Relaxed structures from a DFT study of Pt on Si's site in SiC (P63mc)

They can include metastable forms and reference structures, such as a clean host or a free molecule. Learned potentials proposed many of the starting structures, and made any amorphous part.

A periodic cell (C200PtSi199, charge +1, net moment 1 μB), relaxed in HSE06:
400
Lattice="15.3638 0 0 -7.6819 13.3055 0 0 0 20.1123" pbc="T T T"
C 6.053 0.053 1.812
C 9.31 0.054 1.812
C -0.001 10.539 1.812
C 0 0.003 1.882
C 3.064 0.006 1.879
C 12.3 0.006 1.879
C -1.536 2.662 1.884
C 1.535 2.662 1.883
C 4.6 2.666 1.879
C 7.682 2.667 1.885
C 10.764 2.666 1.879
C -3.071 5.321 1.882
C 0 5.321 1.884
C 3.07 5.321 1.882
C 6.145 5.324 1.885
C 9.218 5.324 1.885
C -1.536 7.973 1.879
C 1.536 7.973 1.879
C 4.61 7.983 1.885
C 7.682 7.984 1.885
C 10.753 7.983 1.885
C -3.078 10.642 1.885
C 3.077 10.642 1.885
C 6.147 10.644 1.885
C 9.217 10.644 1.885
Si 0 1.776 2.515
Si 3.066 1.778 2.518
Si 6.142 1.814 2.53
Si 9.221 1.814 2.531
Si 12.297 1.778 2.518
Si -1.535 4.435 2.515
Si 1.535 4.435 2.515
Si 4.609 4.444 2.517
Si 7.682 4.446 2.517
Si 10.755 4.444 2.517
Si -3.08 7.092 2.517
Si 0 7.089 2.518
Si 3.08 7.092 2.517
Si 6.147 7.098 2.515
Si 9.216 7.098 2.515
Si -1.57 9.735 2.531
Si 1.569 9.735 2.531
Si -4.619 9.752 2.517
Si 4.618 9.752 2.517
Si 7.682 9.756 2.515
Si -6.153 12.415 2.517
Si -3.109 12.402 2.53
Pt 0 12.419 2.515
Si 3.109 12.402 2.531
Si 6.153 12.415 2.517
C 0 1.774 4.406
C 3.072 1.775 4.407
C 6.144 1.775 4.413
C 9.219 1.775 4.413
C 12.291 1.775 4.407
C -1.537 4.436 4.406
C 1.536 4.436 4.406
C 4.609 4.436 4.407
C 7.682 4.435 4.407
C 10.754 4.436 4.407
C -3.074 7.096 4.407
C 0 7.096 4.407
C 3.073 7.096 4.407
C 6.145 7.097 4.406
C 9.218 7.097 4.406
C -4.609 9.758 4.407
C -1.536 9.757 4.413
C 1.536 9.757 4.413
C 4.608 9.758 4.407
C 7.682 9.758 4.406
C -6.146 12.418 4.407
C -3.074 12.42 4.413
C 3.073 12.42 4.413
C 6.146 12.419 4.407
C 0 12.419 4.584
Si 0 0.002 5.03
Si 3.066 0.003 5.034
Si 12.297 0.003 5.035
Si -1.535 2.663 5.031
Si 1.534 2.663 5.03
Si 4.603 2.666 5.034
Si 7.682 2.665 5.039
Si 10.76 2.666 5.035
Si -3.072 5.322 5.03
Si 0 5.32 5.031
Si 3.071 5.322 5.03
Si 6.145 5.324 5.031
Si 9.218 5.324 5.031
Si -1.537 7.977 5.035
Si 1.537 7.977 5.035
Si 4.61 7.983 5.031
Si 7.682 7.984 5.03
Si 10.753 7.983 5.031
Si -3.076 10.643 5.039
Si 3.076 10.643 5.039
Si 6.147 10.644 5.031
Si 9.217 10.644 5.031
Si 6.123 0.013 5.069
Si 9.24 0.013 5.069
Si 0 10.619 5.069
C 0 0 6.914
C 3.071 0.001 6.917
C 6.135 0.006 6.943
C 9.228 0.006 6.943
C 12.292 0.001 6.917
C -1.536 2.662 6.914
C 1.536 2.662 6.914
C 4.607 2.663 6.917
C 7.682 2.662 6.919
C 10.756 2.663 6.917
C -3.073 5.323 6.914
C 0 5.322 6.914
C 3.072 5.323 6.914
C 6.145 5.323 6.915
C 9.218 5.323 6.915
C -4.609 7.984 6.915
C -1.537 7.982 6.917
C 1.536 7.982 6.917
C 4.609 7.984 6.915
C 7.682 7.984 6.914
C -6.146 10.645 6.915
C -3.073 10.645 6.919
C 0 10.633 6.943
C 3.073 10.645 6.919
C 6.145 10.645 6.915
Si 1.534 0.888 7.546
Si 13.829 0.888 7.546
Si 0 3.549 7.545
Si 3.071 3.55 7.546
Si 6.144 3.55 7.548
Si 9.219 3.55 7.548
Si 12.293 3.55 7.546
Si -1.537 6.207 7.546
Si 1.537 6.207 7.546
Si 4.609 6.21 7.545
Si 7.682 6.21 7.545
Si 10.754 6.21 7.545
Si -3.074 8.869 7.548
Si 3.073 8.869 7.548
Si 6.146 8.87 7.545
Si 9.217 8.87 7.545
Si -4.612 11.532 7.548
Si 4.611 11.532 7.548
Si 7.682 11.532 7.545
Si 4.599 0.893 7.559
Si 7.682 0.891 7.557
Si 10.764 0.893 7.559
Si 0 8.86 7.559
Si -1.54 11.53 7.557
Si 1.539 11.53 7.557
C 1.535 0.888 9.435
C 4.605 0.89 9.444
C 7.682 0.888 9.443
C 10.758 0.89 9.444
C 13.828 0.888 9.435
C 0 3.549 9.435
C 3.072 3.549 9.435
C 6.145 3.549 9.437
C 9.219 3.549 9.437
C 12.291 3.549 9.435
C -1.537 6.209 9.435
C 1.536 6.209 9.435
C 4.609 6.21 9.435
C 7.682 6.21 9.435
C 10.754 6.21 9.435
C -3.073 8.87 9.437
C 0 8.866 9.444
C 3.072 8.87 9.437
C 6.145 8.871 9.435
C 9.218 8.871 9.435
C -4.61 11.532 9.437
C -1.538 11.531 9.443
C 1.537 11.531 9.443
C 4.609 11.532 9.437
C 7.682 11.532 9.435
Si 0 0 10.057
Si 3.07 0.001 10.06
Si 6.143 0.001 10.061
Si 9.22 0.001 10.061
Si 12.294 0.001 10.06
Si -1.536 2.662 10.057
Si 1.535 2.662 10.057
Si 4.607 2.664 10.06
Si 7.682 2.663 10.06
Si 10.756 2.664 10.06
Si -3.073 5.323 10.057
Si 0 5.322 10.057
Si 3.073 5.323 10.057
Si 6.145 5.323 10.057
Si 9.218 5.323 10.057
Si -4.61 7.983 10.057
Si -1.538 7.981 10.06
Si 1.537 7.981 10.06
Si 4.61 7.983 10.057
Si 7.682 7.984 10.056
Si -6.147 10.644 10.057
Si -3.075 10.644 10.06
Si 0 10.643 10.061
Si 3.074 10.644 10.06
Si 6.146 10.644 10.057
C 0 0 11.942
C 3.071 0 11.944
C 6.144 0.001 11.944
C 9.219 0.001 11.944
C 12.292 0 11.944
C -1.536 2.662 11.942
C 1.536 2.662 11.942
C 4.608 2.663 11.944
C 7.682 2.663 11.943
C 10.755 2.663 11.944
C -3.073 5.323 11.942
C 0 5.322 11.942
C 3.073 5.323 11.942
C 6.145 5.323 11.941
C 9.218 5.323 11.941
C -4.61 7.983 11.942
C -1.538 7.983 11.944
C 1.537 7.983 11.944
C 4.609 7.983 11.942
C 7.682 7.984 11.942
C -6.146 10.644 11.942
C -3.074 10.644 11.943
C 0 10.644 11.944
C 3.074 10.644 11.943
C 6.146 10.644 11.942
Si 0 1.774 12.57
Si 3.072 1.775 12.57
Si 6.145 1.776 12.569
Si 9.218 1.776 12.569
Si 12.292 1.775 12.57
Si -1.537 4.436 12.57
Si 1.536 4.436 12.57
Si 4.609 4.437 12.57
Si 7.682 4.437 12.569
Si 10.754 4.437 12.57
Si -3.074 7.096 12.57
Si 0 7.096 12.57
Si 3.074 7.096 12.57
Si 6.146 7.097 12.57
Si 9.218 7.097 12.57
Si -4.611 9.757 12.57
Si -1.538 9.757 12.569
Si 1.537 9.757 12.569
Si 4.61 9.757 12.57
Si 7.682 9.757 12.57
Si -6.147 12.418 12.57
Si -3.074 12.418 12.569
Si 0 12.419 12.569
Si 3.074 12.418 12.569
Si 6.146 12.418 12.57
C 0 1.774 14.461
C 3.072 1.775 14.461
C 6.145 1.776 14.46
C 9.218 1.776 14.46
C 12.291 1.775 14.461
C -1.537 4.436 14.461
C 1.536 4.436 14.461
C 4.609 4.437 14.461
C 7.682 4.437 14.461
C 10.754 4.437 14.461
C -3.075 7.096 14.461
C 0 7.096 14.461
C 3.074 7.096 14.461
C 6.146 7.097 14.462
C 9.217 7.097 14.462
C -4.611 9.757 14.461
C -1.538 9.757 14.46
C 1.537 9.757 14.46
C 4.61 9.757 14.461
C 7.682 9.757 14.462
C -6.147 12.418 14.461
C -3.074 12.418 14.46
C 0 12.419 14.46
C 3.074 12.418 14.46
C 6.147 12.418 14.461
Si 0 0 15.081
Si 3.07 0 15.077
Si 6.144 0.001 15.074
Si 9.219 0.001 15.074
Si 12.293 0 15.077
Si -1.536 2.662 15.08
Si 1.536 2.662 15.08
Si 4.608 2.664 15.077
Si 7.682 2.664 15.077
Si 10.755 2.664 15.077
Si -3.073 5.323 15.081
Si 0 5.322 15.08
Si 3.073 5.323 15.081
Si 6.145 5.324 15.081
Si 9.218 5.324 15.081
Si -4.61 7.983 15.081
Si -1.538 7.982 15.077
Si 1.538 7.982 15.077
Si 4.61 7.983 15.081
Si 7.682 7.984 15.082
Si -6.147 10.644 15.081
Si -3.075 10.643 15.077
Si 0 10.644 15.074
Si 3.075 10.643 15.077
Si 6.146 10.644 15.081
C 0 0 16.968
C 3.069 -0.001 16.963
C 6.143 0.002 16.962
C 9.22 0.002 16.962
C 12.294 -0.001 16.963
C -1.536 2.662 16.968
C 1.536 2.662 16.968
C 4.608 2.665 16.963
C 7.682 2.665 16.963
C 10.755 2.665 16.963
C -3.073 5.323 16.968
C 0 5.322 16.968
C 3.073 5.323 16.968
C 6.145 5.323 16.969
C 9.218 5.323 16.969
C -4.61 7.983 16.969
C -1.539 7.981 16.963
C 1.539 7.981 16.963
C 4.61 7.983 16.969
C 7.682 7.984 16.969
C -6.147 10.644 16.969
C -3.076 10.643 16.963
C 0 10.643 16.962
C 3.076 10.643 16.963
C 6.146 10.644 16.969
Si 1.535 0.888 17.593
Si 4.602 0.891 17.579
Si 7.682 0.893 17.577
Si 10.761 0.891 17.579
Si 13.829 0.888 17.593
Si 0 3.549 17.595
Si 3.071 3.549 17.593
Si 12.292 3.549 17.593
Si 6.145 3.55 17.592
Si 9.218 3.55 17.592
Si -1.537 6.208 17.593
Si 1.536 6.208 17.593
Si 4.609 6.21 17.595
Si 7.682 6.21 17.596
Si 10.754 6.21 17.595
Si -3.074 8.869 17.592
Si 0 8.863 17.579
Si 3.074 8.869 17.592
Si 6.146 8.87 17.596
Si 9.217 8.87 17.596
Si -4.611 11.531 17.592
Si -1.541 11.529 17.577
Si 1.541 11.529 17.577
Si 4.611 11.531 17.592
Si 7.682 11.532 17.595
C 1.535 0.888 19.487
C 4.597 0.894 19.469
C 7.682 0.893 19.473
C 10.766 0.894 19.469
C 13.829 0.888 19.487
C 0 3.549 19.489
C 3.071 3.549 19.487
C 6.145 3.549 19.488
C 9.218 3.549 19.488
C 12.292 3.549 19.487
C -1.537 6.208 19.487
C 1.536 6.208 19.487
C 4.609 6.21 19.489
C 7.682 6.21 19.49
C 10.754 6.21 19.489
C -3.073 8.871 19.488
C 0 8.857 19.469
C 3.073 8.871 19.488
C 6.145 8.871 19.49
C 9.218 8.871 19.49
C -4.61 11.532 19.488
C -1.542 11.529 19.472
C 1.541 11.529 19.473
C 4.609 11.532 19.488
C 7.682 11.532 19.489
Si 6.14 0.003 20.048
Si 9.223 0.003 20.048
Si 0 10.639 20.048
Si 0 0 20.107
Si 3.069 0.001 20.1
Si 12.294 0.001 20.1
Si -1.536 2.662 20.108
Si 1.535 2.662 20.108
Si 4.607 2.664 20.1
Si 7.682 2.665 20.103
Si 10.756 2.664 20.1
Si -3.073 5.323 20.107
Si 0 5.322 20.108
Si 3.073 5.323 20.107
Si 6.145 5.324 20.109
Si 9.218 5.324 20.109
Si -1.538 7.98 20.1
Si 1.538 7.98 20.1
Si 4.61 7.983 20.109
Si 7.682 7.984 20.11
Si 10.753 7.983 20.109
Si -3.076 10.643 20.103
Si 3.076 10.643 20.103
Si 6.147 10.644 20.109
Si 9.216 10.644 20.109

A periodic cell (C200PtSi199, net moment 2 μB), relaxed in HSE06:
400
Lattice="15.3638 0 0 -7.6819 13.3055 0 0 0 20.1123" pbc="T T T"
Si -0.001 0.001 -0.002
Si 12.292 0.001 -0.002
Si -1.537 2.662 -0.001
Si -3.073 5.323 -0.001
Si 0 5.323 -0.001
Si -1.537 7.984 -0.002
C -0.001 0.002 1.884
C 3.069 0.003 1.879
C 6.145 0.003 1.878
C 9.222 0.003 1.879
C 12.292 0.002 1.884
C -1.537 2.663 1.885
C 1.535 2.663 1.884
C 4.606 2.664 1.877
C 7.685 2.664 1.877
C 10.756 2.663 1.884
C -3.073 5.325 1.886
C -0.001 5.325 1.886
C 3.072 5.323 1.883
C 6.145 5.323 1.882
C 9.219 5.323 1.883
C -1.537 7.986 1.885
C 1.537 7.981 1.88
C 4.609 7.984 1.883
C 7.681 7.984 1.883
C 10.754 7.981 1.88
C -3.075 10.644 1.881
C 0.002 10.644 1.881
C 3.076 10.647 1.879
C 6.145 10.646 1.883
C 9.214 10.647 1.879
Si -0.001 1.776 2.513
Si 3.071 1.776 2.51
Si 6.145 1.783 2.496
Si 9.219 1.776 2.51
Si 12.291 1.776 2.513
Si -1.537 4.438 2.514
Si 1.536 4.437 2.513
Si 4.608 4.437 2.51
Si 7.682 4.437 2.51
Si 10.755 4.437 2.513
Si -3.073 7.099 2.513
Si 0 7.099 2.513
Si 3.073 7.097 2.511
Si 6.145 7.097 2.512
Si 9.217 7.097 2.511
Si -4.616 9.756 2.502
Si -1.537 9.76 2.512
Si 1.543 9.756 2.502
Si 4.61 9.758 2.511
Si 7.68 9.758 2.511
Si -6.147 12.419 2.511
Si -3.078 12.421 2.501
Si 0.005 12.421 2.501
Si 3.074 12.419 2.511
Si 6.145 12.42 2.513
C -0.001 1.776 4.406
C 3.071 1.777 4.403
C 6.145 1.792 4.379
C 9.22 1.777 4.403
C 12.292 1.776 4.406
C -1.537 4.439 4.406
C 1.535 4.439 4.405
C 4.608 4.438 4.402
C 7.683 4.438 4.402
C 10.756 4.439 4.405
C -3.072 7.102 4.407
C -0.001 7.102 4.407
C 3.074 7.096 4.403
C 6.145 7.096 4.404
C 9.216 7.096 4.403
C -4.624 9.753 4.385
C -1.537 9.766 4.406
C 1.551 9.753 4.385
C 4.612 9.757 4.402
C 7.678 9.757 4.402
C -6.148 12.419 4.404
C -3.081 12.425 4.389
C 0.008 12.425 4.389
C 3.075 12.419 4.404
C 6.145 12.419 4.405
Si -0.002 0.002 5.027
Si 3.069 0.002 5.023
Si 6.145 0.009 4.971
Si 9.222 0.002 5.023
Si 12.292 0.002 5.027
Si -1.537 2.665 5.027
Si 1.535 2.665 5.026
Si 4.609 2.664 5.019
Si 7.682 2.664 5.019
Si 10.756 2.665 5.026
Si -3.072 5.327 5.027
Si -0.001 5.327 5.027
Si 3.073 5.324 5.024
Si 6.145 5.322 5.024
Si 9.218 5.324 5.024
Si -1.537 7.994 5.03
Si 1.54 7.986 5.022
Si 4.61 7.983 5.025
Si 7.68 7.983 5.025
Si 10.751 7.986 5.022
Si 3.079 10.645 5.025
Si 6.145 10.645 5.026
Si 9.212 10.645 5.025
Si -3.089 10.651 5
Si 0.015 10.651 5
C 6.145 0.118 6.823
C 3.058 0.003 6.912
C 9.233 0.004 6.912
C 12.295 0.004 6.914
C 15.359 0.004 6.914
C -1.537 2.666 6.913
C 1.532 2.666 6.913
C 4.606 2.67 6.908
C 7.685 2.67 6.908
C 10.758 2.666 6.913
C -3.072 5.328 6.914
C -0.002 5.328 6.914
C 3.074 5.323 6.911
C 6.145 5.321 6.911
C 9.216 5.323 6.911
C -1.537 7.999 6.92
C 1.55 7.976 6.91
C 4.612 7.981 6.912
C 7.678 7.981 6.912
C 10.74 7.976 6.91
C -3.235 10.602 6.859
C 0.161 10.603 6.859
C 3.106 10.644 6.912
C 6.145 10.644 6.912
C 9.184 10.644 6.912
Si 1.528 0.894 7.542
Si 4.586 0.893 7.541
Si 7.705 0.893 7.541
Si 10.763 0.894 7.542
Si 13.827 0.893 7.543
Si 6.145 3.548 7.541
Si -0.002 3.554 7.543
Si 3.068 3.551 7.542
Si 9.222 3.551 7.542
Si 12.293 3.554 7.543
Si -1.537 6.218 7.544
Si 1.539 6.206 7.543
Si 4.611 6.208 7.541
Si 7.68 6.208 7.541
Si 10.751 6.206 7.543
Si 3.082 8.872 7.543
Si 6.145 8.87 7.542
Si 9.208 8.872 7.543
Pt -1.537 11.524 7.523
Si 4.623 11.534 7.544
Si 7.668 11.534 7.544
Si -3.091 8.86 7.555
Si 0.017 8.86 7.555
Si -4.657 11.54 7.554
Si 1.584 11.541 7.554
C 1.535 0.888 9.435
C 4.611 0.879 9.431
C 7.68 0.88 9.431
C 10.755 0.888 9.435
C 13.827 0.889 9.435
C 0 3.55 9.435
C 3.073 3.545 9.434
C 6.145 3.545 9.433
C 9.217 3.545 9.434
C 12.291 3.55 9.435
C -1.537 6.212 9.436
C 1.539 6.207 9.435
C 4.61 6.207 9.433
C 7.681 6.207 9.433
C 10.752 6.207 9.435
C -3.08 8.867 9.442
C 0.007 8.867 9.442
C 3.076 8.869 9.436
C 6.145 8.87 9.434
C 9.215 8.869 9.436
C -4.619 11.529 9.442
C 1.546 11.529 9.443
C 4.613 11.532 9.437
C 7.678 11.532 9.437
C -1.537 11.501 9.605
Si -0.001 0.001 10.057
Si 12.292 0.001 10.057
Si -1.537 2.663 10.056
Si 1.535 2.661 10.056
Si 4.61 2.657 10.054
Si 7.681 2.657 10.054
Si 10.755 2.661 10.056
Si -3.073 5.323 10.057
Si 0 5.323 10.057
Si 3.074 5.32 10.056
Si 6.145 5.319 10.055
Si 9.216 5.32 10.056
Si -1.537 7.986 10.06
Si 1.542 7.98 10.06
Si 4.611 7.981 10.056
Si 7.68 7.981 10.056
Si 10.749 7.98 10.06
Si -3.092 10.633 10.089
Si 0.019 10.633 10.089
Si 3.079 10.642 10.062
Si 6.145 10.644 10.058
Si 9.212 10.642 10.062
Si -4.611 13.302 10.058
Si -1.537 13.303 10.076
Si 1.538 13.302 10.058
C -0.001 0 11.943
C 12.291 0 11.943
C -1.537 2.661 11.942
C 1.536 2.66 11.942
C 4.609 2.658 11.941
C 7.682 2.658 11.941
C 10.755 2.66 11.942
C -3.073 5.322 11.942
C 0 5.322 11.942
C 3.073 5.32 11.942
C 6.145 5.319 11.941
C 9.217 5.32 11.942
C -1.537 7.983 11.946
C 1.54 7.98 11.946
C 4.61 7.981 11.943
C 7.681 7.981 11.943
C 10.751 7.98 11.946
C 3.077 10.641 11.947
C 6.145 10.643 11.944
C 9.214 10.641 11.947
C -4.61 13.304 11.944
C 1.537 13.304 11.944
C 6.145 0.004 11.961
C -3.088 10.634 11.971
C 0.015 10.634 11.971
Si 0 1.774 12.571
Si 3.072 1.773 12.571
Si 6.145 1.776 12.578
Si 9.218 1.773 12.571
Si 12.291 1.774 12.571
Si -1.537 4.435 12.571
Si 1.536 4.434 12.571
Si 4.609 4.433 12.57
Si 7.682 4.433 12.57
Si 10.754 4.434 12.571
Si -3.074 7.096 12.573
Si 0.001 7.096 12.573
Si 3.075 7.093 12.572
Si 6.145 7.093 12.571
Si 9.216 7.093 12.572
Si -4.619 9.751 12.586
Si -1.537 9.756 12.58
Si 1.546 9.751 12.586
Si 4.611 9.755 12.574
Si 7.679 9.755 12.574
Si -6.147 12.417 12.573
Si -3.075 12.415 12.579
Si 0.002 12.415 12.579
Si 3.074 12.417 12.573
Si 6.145 12.417 12.571
C 0 1.774 14.462
C 3.072 1.773 14.463
C 6.145 1.776 14.468
C 9.218 1.773 14.463
C 12.291 1.774 14.462
C -1.537 4.435 14.462
C 1.536 4.435 14.462
C 4.609 4.434 14.462
C 7.682 4.434 14.462
C 10.755 4.435 14.462
C -3.074 7.096 14.464
C 0 7.096 14.464
C 3.074 7.094 14.464
C 6.145 7.094 14.462
C 9.217 7.094 14.464
C -4.615 9.753 14.473
C -1.537 9.756 14.47
C 1.542 9.753 14.473
C 4.61 9.755 14.465
C 7.68 9.755 14.465
C -6.146 12.417 14.464
C -3.074 12.418 14.469
C 0.001 12.418 14.469
C 3.073 12.417 14.464
C 6.145 12.417 14.463
Si -0.001 0 15.084
Si 3.071 -0.001 15.085
Si 6.145 0 15.086
Si 9.219 -0.001 15.085
Si 12.291 0 15.084
Si -1.537 2.661 15.083
Si 1.536 2.661 15.083
Si 4.608 2.661 15.085
Si 7.682 2.661 15.085
Si 10.755 2.661 15.083
Si -3.073 5.322 15.084
Si 0 5.322 15.084
Si 3.073 5.321 15.083
Si 6.145 5.321 15.083
Si 9.218 5.321 15.083
Si -1.537 7.982 15.086
Si 1.538 7.98 15.088
Si 4.61 7.982 15.084
Si 7.681 7.982 15.084
Si 10.753 7.98 15.088
Si -3.075 10.642 15.087
Si 0.002 10.642 15.087
Si 3.075 10.643 15.088
Si 6.145 10.643 15.085
Si 9.215 10.643 15.088
C -0.001 0 16.969
C 3.071 0 16.97
C 6.145 0 16.971
C 9.219 0 16.97
C 12.292 0 16.969
C -1.537 2.661 16.969
C 1.535 2.661 16.969
C 4.608 2.661 16.97
C 7.683 2.661 16.97
C 10.755 2.661 16.969
C -3.073 5.322 16.97
C 0 5.322 16.97
C 3.073 5.322 16.969
C 6.145 5.322 16.968
C 9.218 5.322 16.969
C -1.537 7.982 16.971
C 1.537 7.981 16.972
C 4.609 7.983 16.97
C 7.681 7.983 16.97
C 10.754 7.981 16.972
C -3.074 10.644 16.972
C 0.001 10.644 16.972
C 3.074 10.645 16.972
C 6.145 10.644 16.97
C 9.216 10.645 16.972
Si 1.535 0.888 17.597
Si 4.608 0.887 17.597
Si 7.682 0.887 17.597
Si 10.756 0.888 17.597
Si 13.827 0.888 17.598
Si -0.001 3.548 17.598
Si 3.071 3.548 17.597
Si 6.145 3.548 17.597
Si 9.219 3.548 17.597
Si 12.291 3.548 17.598
Si -1.537 6.209 17.599
Si 1.536 6.208 17.598
Si 4.609 6.209 17.597
Si 7.682 6.209 17.597
Si 10.754 6.208 17.598
Si -3.073 8.869 17.599
Si 0 8.869 17.599
Si 3.073 8.87 17.598
Si 6.145 8.87 17.598
Si 9.217 8.87 17.598
Si -4.61 11.531 17.598
Si -1.537 11.531 17.598
Si 1.537 11.531 17.598
Si 4.61 11.532 17.598
Si 7.681 11.532 17.598
C 1.534 0.889 19.488
C 4.608 0.888 19.487
C 7.683 0.888 19.487
C 10.756 0.889 19.488
C 13.827 0.889 19.49
C -0.001 3.549 19.49
C 3.071 3.549 19.487
C 6.145 3.549 19.488
C 9.22 3.549 19.487
C 12.291 3.549 19.49
C -1.537 6.21 19.491
C 1.536 6.208 19.489
C 4.609 6.209 19.489
C 7.682 6.209 19.489
C 10.755 6.208 19.489
C -3.073 8.87 19.489
C 0 8.87 19.489
C 3.073 8.871 19.489
C 6.145 8.871 19.489
C 9.218 8.871 19.489
C -4.61 11.532 19.489
C -1.537 11.531 19.488
C 1.537 11.532 19.489
C 4.61 11.533 19.489
C 7.68 11.533 19.489
Si 3.071 0.002 20.107
Si 6.145 0.001 20.106
Si 9.22 0.002 20.107
Si 1.535 2.662 20.11
Si 4.607 2.663 20.106
Si 7.684 2.663 20.106
Si 10.755 2.662 20.11
Si 3.072 5.322 20.11
Si 6.145 5.322 20.109
Si 9.219 5.322 20.11
Si -4.61 7.982 20.108
Si 1.536 7.982 20.108
Si 4.609 7.984 20.11
Si 7.681 7.983 20.11
Si -6.148 10.646 20.108
Si -3.073 10.644 20.108
Si 0 10.644 20.108
Si 3.074 10.646 20.108
Si 6.145 10.646 20.11
